Relaxed structures from a DFT study of an As dangling bond (backed by one Al, one Ga and one In) near the interface of Al2O3 on As-terminated In0.5Ga0.5As(001)

They can include metastable forms and reference structures, such as a clean host or a free molecule. Learned potentials proposed many of the starting structures, and made any amorphous part.

A reaction's end (Al58As56Ga24H5In24O81, net moment 1 μB), relaxed in r2SCAN:
248
Lattice="11.849 0 0 0 11.7451 0 -0.5169 -0.4714 31.2563" pbc="T T T"
As 8.376 7.878 0.125
As 7.937 2.052 0.24
As 4.062 4.65 0.196
As 0.979 0.681 0.258
As 10.594 4.759 0.36
As 0.59 6.448 0.449
H 5.125 5.705 0.483
As 9.812 9.812 0.592
As 3.626 9.315 0.765
In 6.038 8.562 1.387
In 11.755 2.693 1.556
Ga 8.537 -0.017 1.735
In 5.7 2.955 1.669
H 6.047 6.828 1.735
Ga 2.711 11.451 1.669
Ga 9.014 5.989 1.785
Ga 2.461 5.604 1.856
In 11.744 8.581 1.907
As 4.113 1.322 3.04
As 10.011 1.411 3.121
As 7.346 4.488 3.054
As 7.247 10.119 3.146
As 1.32 4.047 3.321
As 3.767 7.169 3.262
As 1.347 10.182 3.334
As 10.121 7.29 3.495
Ga 8.602 2.873 4.561
In 5.64 5.822 4.576
In 5.648 11.608 4.602
Ga 2.819 2.727 4.694
Ga 8.636 8.77 4.745
In 11.52 11.665 4.673
In 11.655 5.628 4.784
Ga 2.604 8.683 4.794
As 1.387 1.3 6.138
As 7.267 1.354 6.057
As 4.139 4.267 6.119
As 7.234 7.25 6.12
As 4.084 10.148 6.145
As 9.955 4.223 6.165
As 1.329 7.165 6.25
As 9.999 10.194 6.206
Ga 8.621 -0.075 7.597
In 5.712 2.79 7.607
In 11.629 2.781 7.601
Ga 2.754 5.703 7.617
Ga 8.601 5.756 7.584
In 5.679 8.703 7.645
Ga 2.728 11.591 7.629
In 11.574 8.675 7.675
As 4.103 1.325 9.088
As 10.018 1.332 9.07
As 1.365 4.269 9.074
As 7.274 4.289 9.087
As 4.095 7.18 9.074
As 9.954 7.198 9.102
As 1.371 10.133 9.107
As 7.289 10.191 9.086
Ga 2.737 2.806 10.534
Ga 8.68 2.826 10.513
In 11.576 5.713 10.542
Ga 2.729 8.622 10.545
In 5.712 -0.117 10.599
In 11.614 -0.128 10.556
In 5.661 5.734 10.582
Ga 8.63 8.714 10.572
As 1.349 1.384 11.996
As 7.332 1.412 12.017
As 10.036 4.209 12.045
As 1.324 7.171 12.003
As 7.256 7.226 12.021
As 4.142 10.057 11.987
As 10.037 10.163 12.045
As 4.085 4.239 12.061
Ga 2.758 -0.155 13.306
Ga 8.625 5.713 13.406
Ga 8.726 -0.016 13.479
Ga 2.636 5.673 13.483
In -0.223 8.658 13.513
In -0.2 2.796 13.603
In 5.763 2.845 13.56
In 5.708 8.649 13.603
As 4.111 1.244 14.79
As 1.398 10.251 14.823
As 3.97 7.115 14.938
As 9.939 7.138 14.875
As 7.382 10.276 14.89
As 10.1 1.338 15.143
As 1.36 4.249 15.143
As 7.294 4.419 15.06
Ga 8.752 8.781 16.312
Ga 2.823 8.862 16.282
In 5.598 -0.201 16.377
Ga 2.761 2.524 16.411
Ga 8.678 2.925 16.466
In 11.501 5.788 16.485
In -0.114 -0.23 16.624
In 5.495 5.724 16.576
As 0.726 7.977 17.507
As 6.561 7.973 17.514
H 8.409 0.317 17.729
As 4.55 3.511 17.749
As 2.104 0.583 17.786
As 7.306 1.359 17.772
As 10.61 9.465 17.926
As 4.647 9.6 17.873
As 9.984 4.502 18.249
H 1.044 7.683 18.96
Al 3.014 3.963 19.441
O 9.616 -0.225 19.743
O 1.414 4.677 19.757
O 6.887 5.902 19.824
Al -0.159 3.76 19.866
Al 6.928 7.851 19.906
O 0.011 1.974 19.975
Al 8.642 5.712 19.974
Al 1.586 1.069 20.086
Al 7.481 1.751 20.197
O 6.953 9.625 20.181
O 4.536 0.367 20.311
O 8.785 7.49 20.392
Al 10.416 1.062 20.504
O 9.148 2.344 20.529
Al 8.347 10.676 20.515
O 3.834 5.173 20.558
Al 5.641 10.833 20.622
O 2.759 2.509 20.652
O 6.116 2.807 20.709
Al 4.515 1.979 20.758
Al 5.487 5.755 20.88
O 7.142 0.174 20.958
Al 2.145 5.852 21.046
O 5.47 7.523 21.092
O 1.164 -0.109 21.289
O 2.651 7.528 21.415
O 11.158 3.88 21.594
O 8.749 4.963 21.605
O 0.405 6.398 21.614
Al 9.866 8.249 21.649
O -0.282 8.9 21.843
O 9.151 9.876 21.874
Al 9.353 3.334 22.025
Al 4.16 8.326 22.018
O 4.749 10.045 22.012
O 10.521 0.745 22.283
O 6.251 5.138 22.41
Al 1.1 7.861 22.401
Al 0.679 10.408 22.372
O 4.433 2.66 22.499
Al 6.196 3.336 22.465
O 2.013 4.774 22.506
Al 0.21 4.99 22.638
O 7.813 2.559 22.651
Al 2.735 3.206 22.745
Al 7.937 5.904 22.924
O 9.305 7.166 22.974
O 1.96 9.404 23.041
Al 9.764 10.858 23.211
Al 11.434 1.85 23.343
O 1.259 2.434 23.306
Al 4.814 10.978 23.576
O 10.123 3.008 23.684
O 4.126 7.721 23.724
O 5.914 0.743 23.751
O 11.435 10.725 23.82
O 8.494 0.022 24.003
Al 7.497 1.481 24.016
O 3.554 0.513 24.119
O 1.254 7.312 24.106
O 7.117 7.069 24.231
O 6.131 3.152 24.318
O -0.371 5.166 24.326
Al 4.659 1.937 24.437
O 8.328 4.855 24.389
O 6.153 9.997 24.358
O 9.084 9.437 24.528
O 3.249 3.291 24.62
Al 8.844 7.715 24.613
Al 2.607 8.571 24.575
Al 5.421 7.188 24.79
Al 9.98 4.308 24.913
O 3.795 9.97 24.852
Al 7.735 10.443 24.941
O 0.004 1.385 25.01
Al 6.7 4.62 25.12
Al 1.555 2.379 25.212
O 5.141 5.481 25.274
Al 0.842 6.086 25.33
Al -0.1 -0.302 25.401
Al 3.045 -0.305 25.678
O 7.927 1.663 25.807
Al 3.63 4.605 25.814
O 2.504 5.889 25.941
O 9.647 6.936 25.91
O 1.388 10.722 25.939
Al 5.345 9.849 25.989
O 1.013 3.666 26.249
O 2.484 1.291 26.289
O 4.969 1.942 26.262
O 5.358 8.093 26.327
O 2.289 8.428 26.344
O 10.357 0.036 26.489
O 9.887 3.451 26.454
Al 9.556 1.661 26.605
O 7.128 10.275 26.578
Al 6.582 2.313 26.768
O 6.828 4.08 26.767
O 0.336 6.708 26.92
O 4.418 11.077 26.909
Al 10.607 7.565 27.22
O 11.201 9.251 27.251
Al 1.191 9.541 27.363
Al 3.534 2.009 27.542
O 3.55 3.832 27.456
Al 2.189 6.962 27.484
Al 1.14 3.626 27.985
Al 10.674 10.815 27.992
Al 5.235 7.606 28.058
O 8.513 8.444 28.217
Al 7.749 9.993 28.22
Al 9.725 3.694 28.316
O 3.876 6.499 28.253
O 9.404 1.918 28.377
O 6.921 1.988 28.428
Al 6.787 4.847 28.361
O 6.632 6.587 28.43
O 0.518 11.111 28.39
O 1.888 2.102 28.633
O -0.457 4.087 28.68
O 8.502 4.915 28.732
O 1.723 5.279 28.687
O 1.814 8.42 28.695
O 9.088 11.098 28.711
Al 4.779 11.17 28.675
O 10.392 6.747 28.796
O 4.723 9.122 28.829
O 4.482 1.303 28.907
Al 3.653 4.864 28.985
Al 8.518 6.868 29.037
O 6.587 11.118 29.009
Al 8.023 0.776 29.209
O 5.458 4.085 29.238
Al -0.036 5.735 29.284
O 3.017 10.993 29.273
Al 1.597 0.433 29.385
Al 5.696 2.33 29.703
Al 3.09 9.221 29.66
H 9.827 9.625 30.472

A reaction's end (Al58As56Ga24H5In24O81, net moment 1 μB), relaxed in r2SCAN:
248
Lattice="11.849 0 0 0 11.7451 0 -0.5169 -0.4714 31.2563" pbc="T T T"
As 3.638 4.011 0.007
As 1.718 1.505 0.337
As 7.938 2.039 0.259
As 8.159 7.781 0.263
As 10.655 4.86 0.39
As 0.719 6.49 0.466
As 9.651 9.719 0.638
As 3.548 9.491 0.651
In 5.654 3.065 1.591
In 5.846 8.756 1.588
Ga 8.505 0.01 1.719
In 11.725 2.854 1.695
Ga 2.867 11.586 1.701
Ga 2.707 5.547 1.752
Ga 9.032 5.979 1.863
In 11.758 8.604 1.863
As 10.101 1.333 3.117
As 4.266 1.369 3.123
As 7.409 4.43 3.062
As 4.213 7.127 3.062
As 1.444 10.198 3.239
As 7.311 10.188 3.243
As 1.459 4.154 3.343
As 10.196 7.31 3.511
Ga 8.721 2.854 4.546
Ga 2.858 8.633 4.576
Ga 2.892 2.739 4.702
In 5.757 5.739 4.654
In 11.65 11.618 4.69
In 5.75 11.672 4.719
In -0.08 5.685 4.809
Ga 8.71 8.762 4.779
As 1.464 1.307 6.143
As 7.402 1.398 6.11
As 10.055 4.243 6.145
As 4.158 10.13 6.115
As 4.218 4.239 6.162
As 1.518 7.236 6.154
As 7.321 7.237 6.151
As 10.088 10.194 6.22
Ga 8.728 -0.066 7.625
In 11.704 2.792 7.598
Ga 2.842 5.732 7.595
Ga 8.703 5.76 7.596
In 5.752 8.707 7.642
In 11.718 8.674 7.628
Ga 2.803 11.576 7.615
In 5.803 2.798 7.652
As 4.181 1.307 9.087
As 10.107 1.35 9.09
As 1.444 4.291 9.054
As 7.366 4.309 9.108
As 4.17 7.19 9.079
As 10.078 7.211 9.076
As 1.451 10.14 9.114
As 7.367 10.196 9.082
Ga 2.808 2.813 10.514
Ga 8.753 2.834 10.53
In 11.655 5.711 10.543
Ga 8.724 8.717 10.549
In -0.156 -0.124 10.564
In 5.786 -0.123 10.605
In 5.733 5.745 10.59
Ga 2.803 8.627 10.552
As 1.419 1.4 11.993
As 7.394 1.417 12.023
As 1.39 7.177 12.006
As 7.337 7.241 12.009
As 4.21 10.061 11.997
As 10.104 10.17 12.044
As 4.146 4.244 12.055
As 10.104 4.222 12.055
Ga 2.817 -0.148 13.304
Ga 8.682 5.723 13.409
Ga 8.785 -0.013 13.481
Ga 2.694 5.675 13.483
In -0.166 8.658 13.512
In -0.143 2.798 13.606
In 5.814 2.847 13.56
In 5.778 8.648 13.602
As 4.156 1.253 14.794
As 1.448 10.26 14.817
As 4.028 7.12 14.932
As 9.991 7.148 14.882
As 7.439 10.28 14.894
As 10.146 1.347 15.146
As 1.407 4.256 15.146
As 7.335 4.429 15.055
Ga 8.805 8.789 16.323
Ga 2.866 8.863 16.272
In 5.644 -0.199 16.367
Ga 2.795 2.526 16.414
Ga 8.711 2.937 16.465
In 11.54 5.787 16.495
In -0.073 -0.229 16.618
In 5.532 5.724 16.582
As 0.776 7.977 17.505
As 6.6 7.978 17.512
H 8.433 0.334 17.737
As 2.131 0.591 17.796
As 7.327 1.373 17.761
As 4.564 3.519 17.766
As 10.664 9.469 17.937
As 4.685 9.608 17.864
As 9.983 4.511 18.243
H 1.11 7.695 18.957
Al 2.993 3.957 19.436
O 9.589 -0.254 19.744
O 1.389 4.663 19.742
O 6.868 5.894 19.821
Al -0.181 3.738 19.858
Al 6.908 7.842 19.909
O -0.014 1.95 19.969
Al 8.623 5.709 19.974
Al 1.565 1.05 20.094
Al 7.452 1.745 20.189
O 6.926 9.611 20.197
O 4.498 0.358 20.313
O 8.763 7.484 20.402
Al 10.388 1.039 20.5
O 9.123 2.327 20.518
Al 8.314 10.668 20.527
O 3.801 5.169 20.557
Al 5.602 10.819 20.609
O 2.729 2.507 20.662
O 6.088 2.802 20.7
Al 4.49 1.972 20.754
O 7.104 0.168 20.942
Al 5.46 5.745 20.87
Al 2.106 5.85 21.032
O 5.437 7.512 21.078
O 1.141 -0.128 21.297
O 2.611 7.525 21.41
O 11.126 3.865 21.581
O 8.725 4.957 21.605
O 0.36 6.399 21.583
Al 9.833 8.247 21.663
O -0.323 8.897 21.864
O 9.114 9.873 21.89
Al 9.318 3.319 22.01
Al 4.128 8.31 22.007
O 4.709 10.03 22.002
O 10.491 0.725 22.278
O 6.223 5.131 22.399
Al 1.059 7.844 22.408
Al 0.641 10.401 22.39
O 4.406 2.655 22.492
Al 6.168 3.332 22.456
O 1.959 4.766 22.486
O 7.779 2.544 22.639
Al 0.157 5 22.614
Al 2.698 3.201 22.708
Al 7.907 5.902 22.922
O 9.281 7.16 22.988
O 1.901 9.38 23.069
Al 9.724 10.849 23.235
Al 11.398 1.838 23.332
O 1.227 2.418 23.285
Al 4.772 10.965 23.568
O 5.874 0.732 23.749
O 10.078 2.985 23.666
O 4.094 7.703 23.711
O 11.404 10.741 23.845
O 8.457 0.032 24.02
Al 7.446 1.486 24.025
O 3.516 0.498 24.091
O 1.232 7.241 24.093
O 7.083 7.077 24.204
O 6.11 3.137 24.306
O 11.406 5.164 24.294
Al 4.615 1.933 24.42
O 8.293 4.851 24.386
O 6.111 9.989 24.356
O 9.042 9.448 24.528
O 3.214 3.312 24.592
Al 8.795 7.724 24.616
Al 2.567 8.523 24.576
Al 5.393 7.174 24.771
O 3.736 9.951 24.846
Al 9.938 4.28 24.887
O -0.043 1.419 25.019
Al 7.687 10.449 24.951
Al 6.675 4.597 25.124
Al 1.514 2.421 25.172
O 5.127 5.469 25.259
Al 0.829 5.988 25.328
Al -0.14 -0.267 25.421
Al 2.999 -0.302 25.655
O 7.857 1.649 25.833
Al 3.612 4.615 25.802
O 2.509 5.918 25.936
O 9.537 6.972 25.961
Al 5.294 9.832 25.978
O 1.33 10.773 26.025
O 2.451 1.322 26.217
O 4.92 1.978 26.248
O 0.973 3.773 26.161
O 5.31 8.072 26.306
O 2.209 8.436 26.338
O 9.839 3.442 26.437
O 10.306 0.041 26.497
Al 9.49 1.657 26.611
O 7.08 10.249 26.585
Al 6.522 2.313 26.804
O 6.798 4.075 26.776
O 4.406 11.121 26.844
O 0.287 6.678 26.882
Al 10.593 7.529 27.216
O 11.135 9.238 27.269
O 3.487 3.855 27.444
Al 1.123 9.533 27.373
Al 3.47 2.041 27.494
Al 2.139 6.954 27.483
Al 1.084 3.689 27.919
Al 5.187 7.594 28.04
Al 10.569 10.798 27.996
Al 9.666 3.708 28.292
O 3.822 6.499 28.269
Al 7.643 10.024 28.257
O 9.321 1.941 28.372
Al 6.733 4.831 28.376
O 6.581 6.573 28.428
O 8.367 8.479 28.385
O 6.825 2.044 28.486
O 1.771 2.115 28.482
O 0.363 11.115 28.514
O 11.332 4.106 28.644
Al 4.715 11.221 28.609
O 1.652 5.312 28.665
O 1.753 8.415 28.687
O 8.998 11.124 28.718
O 8.447 4.91 28.771
O 10.325 6.761 28.816
O 4.682 9.146 28.754
O 4.39 1.325 28.871
Al 3.602 4.851 29.024
O 6.498 11.181 28.997
Al 8.425 6.866 29.081
O 2.918 11.01 29.085
Al 7.941 0.816 29.224
Al 1.548 0.477 29.268
O 5.387 4.12 29.259
Al -0.103 5.733 29.324
Al 3.051 9.269 29.57
Al 5.551 2.364 29.752
H 9.54 9.454 30.458
H 5.039 6.476 30.833
H 4.522 5.984 31.077

A reaction's end (Al58As56Ga24H5In24O81, net moment 1 μB), relaxed in r2SCAN:
248
Lattice="11.849 0 0 0 11.7451 0 -0.5169 -0.4714 31.2563" pbc="T T T"
As 0.894 0.769 0.226
As 4.035 4.497 0.174
As 8.33 7.769 0.229
As 7.936 2.026 0.255
As 10.644 4.82 0.381
H 5.115 5.541 0.378
As 0.672 6.475 0.472
As 9.727 9.753 0.633
As 4.046 10.216 0.645
In 5.814 8.371 1.199
In 11.733 2.755 1.573
In 5.745 2.928 1.686
Ga 2.583 0.027 1.761
Ga 8.48 11.685 1.778
Ga 2.574 5.603 1.877
Ga 9.075 5.964 1.859
In 11.733 8.59 1.893
As 4.096 7.223 3.034
As 4.137 1.408 3.144
As 10.039 1.368 3.111
As 7.401 4.454 3.075
As 7.16 10.01 3.08
As 1.363 4.081 3.328
As 1.444 10.145 3.269
As 10.168 7.307 3.538
Ga 8.674 2.847 4.572
In 5.698 5.8 4.591
In 5.702 11.581 4.588
In 11.595 11.625 4.642
Ga 2.832 8.651 4.659
Ga 8.628 8.797 4.718
Ga 2.845 2.795 4.752
In 11.717 5.65 4.805
As 7.309 1.35 6.044
As 1.419 1.296 6.127
As 7.281 7.248 6.122
As 4.142 10.149 6.137
As 10.008 4.229 6.163
As 4.191 4.3 6.151
As 1.465 7.208 6.158
As 10.041 10.19 6.177
Ga 8.676 -0.072 7.58
In 5.76 2.788 7.604
In 11.668 2.776 7.6
Ga 2.802 5.744 7.614
Ga 8.65 5.761 7.582
In 5.728 8.701 7.643
In 11.66 8.671 7.604
Ga 2.761 11.587 7.616
As 4.142 1.323 9.073
As 10.053 1.337 9.069
As 1.408 4.283 9.052
As 7.318 4.293 9.082
As 4.137 7.198 9.085
As 10.03 7.211 9.064
As 1.405 10.132 9.094
As 7.34 10.197 9.072
In 11.65 -0.129 10.547
Ga 2.773 2.814 10.516
Ga 8.714 2.83 10.513
In 11.616 5.714 10.53
Ga 2.764 8.633 10.546
Ga 8.69 8.717 10.544
In 5.752 -0.116 10.585
In 5.7 5.735 10.578
As 1.381 1.393 11.981
As 7.361 1.416 12.014
As 10.069 4.218 12.039
As 1.356 7.175 11.997
As 7.304 7.234 11.999
As 4.177 10.069 11.983
As 10.072 10.166 12.04
As 4.116 4.242 12.053
Ga 2.787 -0.144 13.299
Ga 8.654 5.72 13.4
Ga 8.754 -0.014 13.474
Ga 2.665 5.676 13.477
In -0.193 8.659 13.509
In -0.173 2.799 13.595
In 5.788 2.846 13.557
In 5.746 8.65 13.587
As 4.132 1.253 14.791
As 1.425 10.259 14.813
As 4.003 7.121 14.925
As 9.964 7.144 14.874
As 7.408 10.278 14.886
As 10.122 1.345 15.139
As 1.381 4.254 15.138
As 7.315 4.427 15.053
Ga 8.777 8.786 16.313
Ga 2.847 8.865 16.269
In 5.619 -0.2 16.369
Ga 2.777 2.531 16.412
Ga 8.693 2.932 16.464
In 11.519 5.788 16.487
In -0.093 -0.226 16.615
In 5.513 5.729 16.575
As 0.752 7.98 17.499
As 6.58 7.978 17.517
H 8.418 0.328 17.735
As 2.116 0.592 17.791
As 7.313 1.368 17.767
As 4.552 3.525 17.758
As 10.637 9.469 17.925
As 4.663 9.605 17.867
As 9.983 4.51 18.249
H 1.079 7.692 18.952
Al 3.004 3.964 19.446
O 9.602 -0.237 19.747
O 1.402 4.674 19.761
O 6.875 5.903 19.831
Al -0.17 3.753 19.866
Al 6.916 7.849 19.914
O -0.003 1.965 19.976
Al 8.631 5.714 19.979
Al 1.574 1.062 20.092
Al 7.463 1.75 20.196
O 6.937 9.622 20.196
O 4.516 0.361 20.322
O 8.774 7.49 20.403
Al 10.4 1.055 20.506
O 9.132 2.339 20.528
Al 8.33 10.674 20.525
O 3.818 5.173 20.568
Al 5.623 10.829 20.633
O 2.744 2.509 20.662
O 6.098 2.804 20.712
Al 4.499 1.974 20.768
Al 5.473 5.755 20.885
O 7.124 0.174 20.957
Al 2.127 5.853 21.052
O 5.454 7.521 21.099
O 1.154 -0.116 21.296
O 2.635 7.526 21.432
O 11.14 3.876 21.591
O 8.735 4.962 21.609
O 0.385 6.401 21.614
Al 9.85 8.249 21.663
O -0.301 8.9 21.863
O 9.133 9.876 21.885
Al 9.335 3.328 22.022
Al 4.146 8.32 22.034
O 4.731 10.041 22.024
O 10.504 0.74 22.285
O 6.237 5.135 22.413
Al 1.082 7.856 22.42
Al 0.663 10.408 22.386
O 4.417 2.657 22.506
Al 6.18 3.335 22.469
O 1.985 4.768 22.507
Al 0.182 4.993 22.633
O 7.795 2.554 22.652
Al 2.713 3.201 22.74
Al 7.922 5.904 22.929
O 9.288 7.165 22.988
O 1.934 9.398 23.066
Al 9.745 10.854 23.226
Al 11.414 1.841 23.349
O 1.242 2.422 23.31
Al 4.793 10.974 23.59
O 10.102 2.998 23.679
O 4.11 7.718 23.741
O 5.892 0.741 23.761
O 11.42 10.74 23.833
O 8.475 0.025 24.013
Al 7.473 1.482 24.024
O 3.534 0.512 24.125
O 1.238 7.292 24.119
O 7.098 7.068 24.237
O 6.118 3.149 24.32
O 11.445 5.166 24.319
Al 4.637 1.94 24.442
O 8.313 4.854 24.39
O 6.136 9.995 24.37
O 9.066 9.441 24.532
O 3.229 3.299 24.619
Al 8.819 7.718 24.625
Al 2.584 8.559 24.596
Al 5.405 7.186 24.808
Al 9.959 4.294 24.905
O 3.769 9.963 24.867
O -0.026 1.404 25.031
Al 7.717 10.446 24.955
Al 6.687 4.618 25.123
Al 1.534 2.397 25.21
O 5.13 5.477 25.279
Al 0.834 6.042 25.337
Al -0.121 -0.287 25.416
Al 3.026 -0.299 25.684
O 7.896 1.66 25.82
Al 3.618 4.611 25.818
O 2.503 5.905 25.942
O 9.595 6.953 25.946
Al 5.329 9.843 25.998
O 1.363 10.741 25.968
O 0.994 3.715 26.224
O 2.462 1.307 26.284
O 4.942 1.974 26.271
O 5.341 8.088 26.345
O 9.868 3.445 26.449
O 2.249 8.44 26.37
O 10.315 0.025 26.483
Al 9.528 1.656 26.606
O 7.117 10.258 26.592
Al 6.557 2.323 26.783
O 6.824 4.086 26.772
O 0.318 6.688 26.917
O 4.434 11.117 26.877
Al 10.608 7.538 27.229
O 11.166 9.235 27.266
Al 1.154 9.557 27.384
Al 3.503 2.027 27.544
O 3.51 3.846 27.463
Al 2.166 6.962 27.491
Al 1.125 3.664 27.969
Al 10.61 10.799 27.987
Al 5.215 7.608 28.091
O 3.851 6.503 28.235
Al 9.705 3.698 28.303
O 8.439 8.463 28.34
Al 7.697 10.007 28.253
O 9.375 1.925 28.376
Al 6.772 4.849 28.367
O 6.617 6.586 28.445
O 0.435 11.121 28.402
O 6.889 2.014 28.45
O 1.84 2.126 28.606
Al 4.748 11.21 28.644
O 11.369 4.1 28.671
O 1.699 5.299 28.7
O 1.777 8.422 28.727
O 9.044 11.11 28.723
O 8.485 4.907 28.756
O 10.366 6.753 28.819
O 4.684 9.156 28.799
O 4.447 1.323 28.913
Al 3.646 4.881 28.996
O 6.543 11.153 29.009
Al 8.48 6.862 29.085
O 2.933 11.033 29.11
Al 7.99 0.793 29.214
O 5.433 4.101 29.234
Al 1.531 0.468 29.339
Al -0.065 5.733 29.319
Al 3.053 9.29 29.604
Al 5.654 2.349 29.725
H 9.676 9.501 30.475
H 4.667 7.045 30.972

A reaction's end (Al58As56Ga24H5In24O81, net moment 1 μB), relaxed in HSE06:
248
Lattice="11.849 0 0 0 11.7451 0 -0.5169 -0.4714 31.2563" pbc="T T T"
As 3.634 4 0.002
As 1.742 1.527 0.339
As 7.943 2.046 0.256
As 8.148 7.778 0.272
As 10.65 4.85 0.382
As 0.7 6.477 0.463
As 9.636 9.705 0.645
As 3.531 9.466 0.654
In 5.642 3.062 1.587
In 5.837 8.756 1.586
Ga 8.5 0.008 1.716
In 11.725 2.853 1.69
Ga 2.705 5.549 1.741
Ga 2.868 11.578 1.695
Ga 9.024 5.966 1.858
In 11.748 8.594 1.853
As 10.102 1.333 3.108
As 4.264 1.364 3.12
As 7.397 4.419 3.055
As 4.212 7.127 3.056
As 1.432 10.191 3.223
As 7.301 10.187 3.236
As 1.452 4.158 3.334
As 10.193 7.302 3.502
Ga 8.718 2.85 4.541
In 5.751 5.736 4.645
Ga 2.85 8.633 4.568
Ga 2.884 2.737 4.697
In 11.646 11.613 4.679
In 5.747 11.67 4.717
In 11.764 5.685 4.803
Ga 8.705 8.758 4.771
As 1.451 1.305 6.136
As 7.394 1.396 6.107
As 10.055 4.243 6.14
As 1.507 7.236 6.15
As 7.311 7.234 6.144
As 4.155 10.13 6.109
As 4.216 4.239 6.155
As 10.088 10.193 6.211
Ga 8.725 -0.069 7.621
In 5.798 2.799 7.645
In 11.699 2.791 7.594
Ga 2.836 5.732 7.591
Ga 8.699 5.76 7.593
In 5.747 8.706 7.634
In 11.712 8.675 7.623
Ga 2.797 11.577 7.612
As 4.181 1.31 9.083
As 10.107 1.35 9.087
As 1.435 4.29 9.051
As 7.356 4.309 9.104
As 4.169 7.192 9.076
As 10.078 7.213 9.074
As 1.441 10.141 9.112
As 7.359 10.193 9.076
Ga 2.805 2.816 10.514
Ga 8.747 2.834 10.528
In 11.652 5.715 10.54
Ga 8.72 8.718 10.548
In -0.161 -0.122 10.564
In 5.783 -0.122 10.598
In 5.729 5.747 10.586
Ga 2.799 8.63 10.55
As 1.411 1.403 11.993
As 7.384 1.416 12.022
As 1.383 7.179 12.006
As 7.327 7.243 12.008
As 4.212 10.066 11.994
As 10.103 10.172 12.044
As 4.147 4.248 12.055
As 10.104 4.226 12.051
Ga 2.817 -0.141 13.303
Ga 8.676 5.724 13.407
Ga 8.78 -0.012 13.484
Ga 2.692 5.68 13.485
In -0.168 8.662 13.512
In -0.148 2.804 13.604
In 5.809 2.848 13.558
In 5.773 8.652 13.599
As 4.154 1.261 14.8
As 1.446 10.262 14.815
As 4.03 7.13 14.936
As 9.99 7.151 14.879
As 7.424 10.282 14.896
As 10.146 1.354 15.145
As 1.396 4.264 15.146
As 7.326 4.431 15.056
Ga 8.8 8.793 16.316
Ga 2.864 8.872 16.278
In 5.639 -0.19 16.371
Ga 2.787 2.539 16.416
Ga 8.712 2.944 16.47
In 11.535 5.797 16.495
In -0.068 -0.218 16.605
In 5.527 5.729 16.579
As 0.756 7.994 17.493
As 6.589 7.983 17.511
H 8.437 0.338 17.734
As 2.138 0.586 17.791
As 7.328 1.373 17.761
As 4.572 3.52 17.764
As 10.661 9.487 17.915
As 4.694 9.612 17.863
As 9.992 4.512 18.247
H 1.086 7.711 18.944
Al 3.003 3.949 19.446
O 9.584 -0.244 19.747
O 1.401 4.655 19.753
O 6.876 5.901 19.829
Al -0.17 3.734 19.867
Al 6.91 7.842 19.91
O -0.012 1.946 19.973
Al 8.63 5.714 19.982
Al 1.563 1.038 20.093
Al 7.457 1.739 20.192
O 6.931 9.61 20.203
O 4.5 0.347 20.321
O 8.769 7.488 20.404
Al 10.389 1.041 20.507
O 9.125 2.329 20.523
Al 8.316 10.671 20.528
O 3.812 5.165 20.563
Al 5.606 10.813 20.615
O 2.741 2.498 20.669
O 6.09 2.789 20.707
Al 4.495 1.957 20.766
O 7.103 0.164 20.941
Al 5.469 5.745 20.875
Al 2.119 5.841 21.043
O 5.441 7.509 21.084
O 1.127 -0.139 21.293
O 2.62 7.519 21.415
O 11.136 3.859 21.588
O 8.734 4.957 21.609
O 0.379 6.385 21.593
Al 9.825 8.25 21.671
O -0.326 8.881 21.869
O 9.123 9.881 21.889
Al 9.324 3.318 22.014
Al 4.133 8.307 22.013
O 4.715 10.027 22.01
O 10.493 0.729 22.283
O 6.233 5.122 22.4
Al 1.066 7.837 22.407
Al 0.63 10.391 22.387
O 4.414 2.647 22.499
Al 6.175 3.324 22.459
O 1.975 4.758 22.493
O 7.785 2.541 22.645
Al 0.176 4.986 22.623
Al 2.708 3.194 22.711
Al 7.912 5.891 22.927
O 9.26 7.166 22.989
O 1.896 9.377 23.064
Al 9.72 10.85 23.242
Al 11.408 1.84 23.327
O 1.235 2.422 23.285
Al 4.774 10.962 23.576
O 10.088 2.986 23.666
O 4.095 7.706 23.716
O 5.88 0.731 23.761
O 11.399 10.736 23.846
O 8.456 0.032 24.029
Al 7.447 1.489 24.032
O 3.527 0.495 24.098
O 1.238 7.243 24.093
O 7.077 7.052 24.224
O 6.119 3.135 24.31
O 11.418 5.161 24.302
Al 4.621 1.929 24.427
O 8.303 4.847 24.391
O 6.105 9.987 24.364
O 9.024 9.447 24.52
O 3.22 3.305 24.593
Al 8.783 7.724 24.619
Al 2.566 8.525 24.573
Al 5.384 7.167 24.779
O 3.733 9.949 24.849
Al 9.947 4.273 24.887
O -0.025 1.412 25.005
Al 7.679 10.451 24.952
Al 6.674 4.607 25.116
Al 1.525 2.414 25.171
O 5.116 5.462 25.257
Al 0.829 6.007 25.33
Al -0.133 -0.266 25.418
Al 3.005 -0.304 25.659
O 7.862 1.654 25.837
Al 3.601 4.608 25.805
O 2.503 5.915 25.941
O 9.542 6.997 25.962
Al 5.293 9.826 25.983
O 1.333 10.772 26.026
O 2.46 1.318 26.219
O 0.988 3.758 26.165
O 4.924 1.984 26.251
O 5.306 8.068 26.31
O 2.202 8.432 26.331
O 9.845 3.44 26.438
O 10.323 0.058 26.502
Al 9.489 1.662 26.619
O 7.079 10.242 26.586
Al 6.526 2.327 26.797
O 6.798 4.088 26.77
O 4.409 11.116 26.845
O 0.286 6.686 26.887
Al 10.592 7.54 27.221
O 11.138 9.248 27.277
O 3.485 3.855 27.448
Al 1.125 9.53 27.369
Al 3.473 2.042 27.495
Al 2.142 6.955 27.485
Al 1.1 3.69 27.918
Al 5.187 7.593 28.045
Al 10.583 10.812 27.997
Al 9.672 3.712 28.296
O 3.823 6.499 28.273
Al 7.65 10.028 28.254
O 9.324 1.948 28.375
Al 6.737 4.835 28.372
O 6.582 6.575 28.431
O 8.366 8.484 28.398
O 1.783 2.114 28.483
O 6.833 2.05 28.476
O 0.374 11.12 28.519
O 11.341 4.107 28.637
Al 4.723 11.225 28.605
O 1.654 5.316 28.665
O 1.765 8.424 28.679
O 9.005 11.13 28.709
O 8.45 4.914 28.765
O 10.324 6.762 28.813
O 4.69 9.146 28.756
O 4.4 1.327 28.866
Al 3.607 4.849 29.026
O 6.506 11.185 28.993
Al 8.424 6.87 29.084
O 2.935 11.015 29.098
Al 7.943 0.819 29.218
Al 1.561 0.478 29.27
O 5.394 4.121 29.256
Al -0.102 5.733 29.313
Al 3.061 9.273 29.57
Al 5.561 2.366 29.74
H 9.512 9.453 30.464
H 5.023 6.464 30.833
H 4.508 5.971 31.085
